Relaxed structures: I4/mmm TiAl3(101) on Pbam Ca2SnO4(010)

6 cells of TiAl3(101) on 6 of Ca2SnO4(010), with [10-1] along [001]; the film is strained by +4.7% and +0.4% in the plane and −0.8% along its normal. The learned potential PET-MAD placed the film on the substrate, for up to three pairs of terminations. DFT then relaxed up to 6 Å on each side of the interface, with the rest of the substrate held and the rest of the film rigid, and the same atoms of each slab alone.

The interface (Al72Ca48O96Sn24Ti24), relaxed in r2SCAN+rVV10:
264
Lattice="9.8038 0 0 0 11.4959 0 0 0 46.08" pbc="T T F"
O 0 1.084 6.734
O 3.268 1.084 6.734
O 6.536 1.084 6.734
O 0 6.832 6.734
O 3.268 6.832 6.734
O 6.536 6.832 6.734
Sn 1.633 5.712 7.346
Sn 4.901 5.712 7.346
Sn 8.169 5.712 7.346
Sn 1.633 11.46 7.346
Sn 4.901 11.46 7.346
Sn 8.169 11.46 7.346
O 0 4.421 7.713
O 3.268 4.421 7.713
O 6.536 4.421 7.713
O 0 10.169 7.713
O 3.268 10.169 7.713
O 6.536 10.169 7.713
Ca 0 2.467 8.916
Ca 3.268 2.467 8.916
Ca 6.536 2.467 8.916
Ca 0 8.215 8.916
Ca 3.268 8.215 8.916
Ca 6.536 8.215 8.916
O 1.632 0.795 9.17
O 4.9 0.795 9.17
O 8.168 0.795 9.17
O 1.632 6.543 9.17
O 4.9 6.543 9.17
O 8.168 6.543 9.17
O 1.632 3.655 10.182
O 4.9 3.655 10.182
O 8.168 3.655 10.182
O 1.632 9.403 10.182
O 4.9 9.403 10.182
O 8.168 9.403 10.182
Ca -0.001 5.342 10.368
Ca 3.267 5.342 10.368
Ca 6.535 5.342 10.368
Ca -0.001 11.09 10.368
Ca 3.267 11.09 10.368
Ca 6.535 11.09 10.368
O 0 1.569 11.614
O 3.268 1.569 11.614
O 6.536 1.569 11.614
O 0 7.317 11.614
O 3.268 7.317 11.614
O 6.536 7.317 11.614
Sn 1.634 2.874 12.056
Sn 4.902 2.874 12.056
Sn 8.17 2.874 12.056
Sn 1.634 8.622 12.056
Sn 4.902 8.622 12.056
Sn 8.17 8.622 12.056
O 0 4.179 12.531
O 3.268 4.179 12.531
O 6.536 4.179 12.531
O 0 9.927 12.531
O 3.268 9.927 12.531
O 6.536 9.927 12.531
Ca 0 0.403 13.814
Ca 3.268 0.403 13.814
Ca 6.536 0.403 13.814
Ca 0 6.151 13.814
Ca 3.268 6.151 13.814
Ca 6.536 6.151 13.814
O 1.634 2.088 13.926
O 4.902 2.088 13.926
O 8.17 2.088 13.926
O 1.634 7.836 13.926
O 4.902 7.836 13.926
O 8.17 7.836 13.926
O 1.634 4.962 15.025
O 4.902 4.962 15.025
O 8.17 4.962 15.025
O 1.634 10.71 15.025
O 4.902 10.71 15.025
O 8.17 10.71 15.025
Ca 0 3.277 15.137
Ca 3.268 3.277 15.137
Ca 6.536 3.277 15.137
Ca 0 9.024 15.137
Ca 3.268 9.024 15.137
Ca 6.536 9.024 15.137
O 0 1.305 16.421
O 3.268 1.305 16.421
O 6.536 1.305 16.421
O 0 7.053 16.421
O 3.268 7.053 16.421
O 6.536 7.053 16.421
Sn 1.634 0 16.896
Sn 4.902 0 16.896
Sn 8.17 0 16.896
Sn 1.634 5.748 16.896
Sn 4.902 5.748 16.896
Sn 8.17 5.748 16.896
O 0 4.443 17.371
O 3.268 4.443 17.371
O 6.536 4.443 17.371
O 0 10.191 17.371
O 3.268 10.191 17.371
O 6.536 10.191 17.371
Ca 0 2.471 18.655
Ca 3.268 2.471 18.655
Ca 6.536 2.471 18.655
Ca 0 8.219 18.655
Ca 3.268 8.219 18.655
Ca 6.536 8.219 18.655
O 1.634 0.786 18.766
O 4.902 0.786 18.766
O 8.17 0.786 18.766
O 1.634 6.534 18.766
O 4.902 6.534 18.766
O 8.17 6.534 18.766
O 8.158 3.642 19.872
O 1.615 3.662 19.885
O 4.877 3.657 19.872
Ca 6.524 5.317 19.912
Ca 9.786 5.331 19.93
O 1.65 9.439 19.855
O 4.92 9.422 19.858
O 8.185 9.446 19.886
Ca 3.285 11.099 19.938
Ca 3.264 5.341 19.973
Ca 0.013 11.117 19.983
Ca 6.536 11.115 20.008
O 6.474 1.596 21.172
O 0.028 7.344 21.192
O 3.309 7.343 21.199
O 6.579 7.316 21.2
O 9.8 1.544 21.302
O 3.212 1.568 21.26
Sn 4.871 2.84 21.738
Sn 8.112 2.769 21.706
Sn 1.675 8.598 21.673
Sn 4.95 8.599 21.697
Sn 8.193 8.665 21.732
Sn 1.6 2.893 21.755
O 6.485 4.133 22.237
O 9.72 4.14 22.207
O 3.265 4.183 22.218
O 0.069 9.925 22.29
O 3.337 9.933 22.255
O 6.527 9.906 22.299
Ca 6.572 6.105 23.276
Ca 0.013 6.155 23.317
Ca 3.201 0.528 23.36
O 4.945 7.719 23.543
O 8.239 7.747 23.511
O 1.712 7.795 23.519
O 8.075 1.991 23.597
O 1.578 2.112 23.646
Ca 3.306 6.076 23.599
Ca 9.758 0.369 23.669
O 4.855 2.068 23.651
Ca 6.47 0.259 24.104
Ca 3.353 9.137 24.536
Ca 9.656 3.401 24.593
O 1.572 5.004 24.595
Ca 6.43 3.439 24.742
O 8.049 5.122 24.654
Ca 0.197 9.019 24.706
Ca 6.641 8.616 24.847
O 8.156 10.392 24.901
O 1.896 10.95 24.922
Ca 3.111 3.296 25.131
O 4.796 5.035 25.23
O 5.13 10.195 25.432
Al 1.107 5.714 26.171
Al 8.244 5.684 26.4
Al 2.704 0.153 26.481
Al 8.165 10.127 26.718
Al 7.83 1.781 26.868
Ti 4.896 5.74 27.006
Al 2.812 7.604 27.018
Ti 4.996 9.858 27.282
Ti 5.049 1.688 27.522
Ti 0.072 7.79 27.569
Ti 0.142 0.253 27.72
Ti 9.788 3.72 27.756
Al 7.084 7.766 27.993
Al 7.024 3.953 28.217
Al 2.164 2.062 28.302
Al 2.114 9.754 28.317
Al 2.225 5.496 28.441
Al 7.015 0.016 28.562
Al 4.318 3.862 29.074
Al 9.099 5.826 29.207
Al 4.394 7.712 29.176
Al 9.199 9.68 29.294
Al 4.159 11.478 29.27
Al 8.995 1.947 29.415
Al 6.253 5.828 30.001
Al 1.448 7.683 29.983
Al 1.374 0.105 30.141
Al 6.233 2.005 30.072
Al 6.249 9.556 30.099
Al 1.309 3.827 30.178
Ti 3.411 1.981 30.908
Ti 8.266 3.934 30.936
Ti 3.421 5.777 30.924
Ti 8.285 7.719 30.893
Ti 8.284 0.007 31.015
Ti 3.399 9.592 30.953
Al 5.436 0.036 31.801
Al 5.425 3.904 31.784
Al 0.544 5.828 31.814
Al 5.425 7.686 31.813
Al 0.575 9.595 31.823
Al 0.543 1.947 31.886
Al 2.589 0.044 32.678
Al 7.49 1.96 32.678
Al 2.589 3.876 32.678
Al 7.49 5.792 32.678
Al 2.589 7.708 32.678
Al 7.49 9.624 32.678
Al 9.53 0.043 33.531
Al 4.629 1.959 33.531
Al 9.53 3.875 33.531
Al 4.629 5.791 33.531
Al 9.53 7.707 33.531
Al 4.629 9.623 33.531
Ti 6.669 0.045 34.404
Ti 1.767 1.962 34.404
Ti 6.669 3.877 34.404
Ti 1.767 5.793 34.404
Ti 6.669 7.709 34.404
Ti 1.767 9.625 34.404
Al 3.819 0.045 35.262
Al 8.721 1.961 35.262
Al 3.819 3.877 35.262
Al 8.721 5.793 35.262
Al 3.819 7.709 35.262
Al 8.721 9.625 35.262
Al 0.944 0.045 36.111
Al 5.846 1.961 36.111
Al 0.944 3.877 36.111
Al 5.846 5.793 36.111
Al 0.944 7.709 36.111
Al 5.846 9.625 36.111
Al 7.886 0.047 36.929
Al 2.984 1.963 36.929
Al 7.886 3.879 36.929
Al 2.984 5.795 36.929
Al 7.886 7.711 36.929
Al 2.984 9.627 36.929
Ti 5.056 0.046 37.877
Ti 0.154 1.962 37.877
Ti 5.056 3.878 37.877
Ti 0.154 5.794 37.877
Ti 5.056 7.71 37.877
Ti 0.154 9.626 37.877
Al 2.099 0.049 38.693
Al 7.001 1.965 38.693
Al 2.099 3.881 38.693
Al 7.001 5.797 38.693
Al 2.099 7.713 38.693
Al 7.001 9.629 38.693
Al 8.716 0.046 39.42
Al 3.814 1.962 39.42
Al 8.716 3.878 39.42
Al 3.814 5.794 39.42
Al 8.716 7.71 39.42
Al 3.814 9.626 39.42
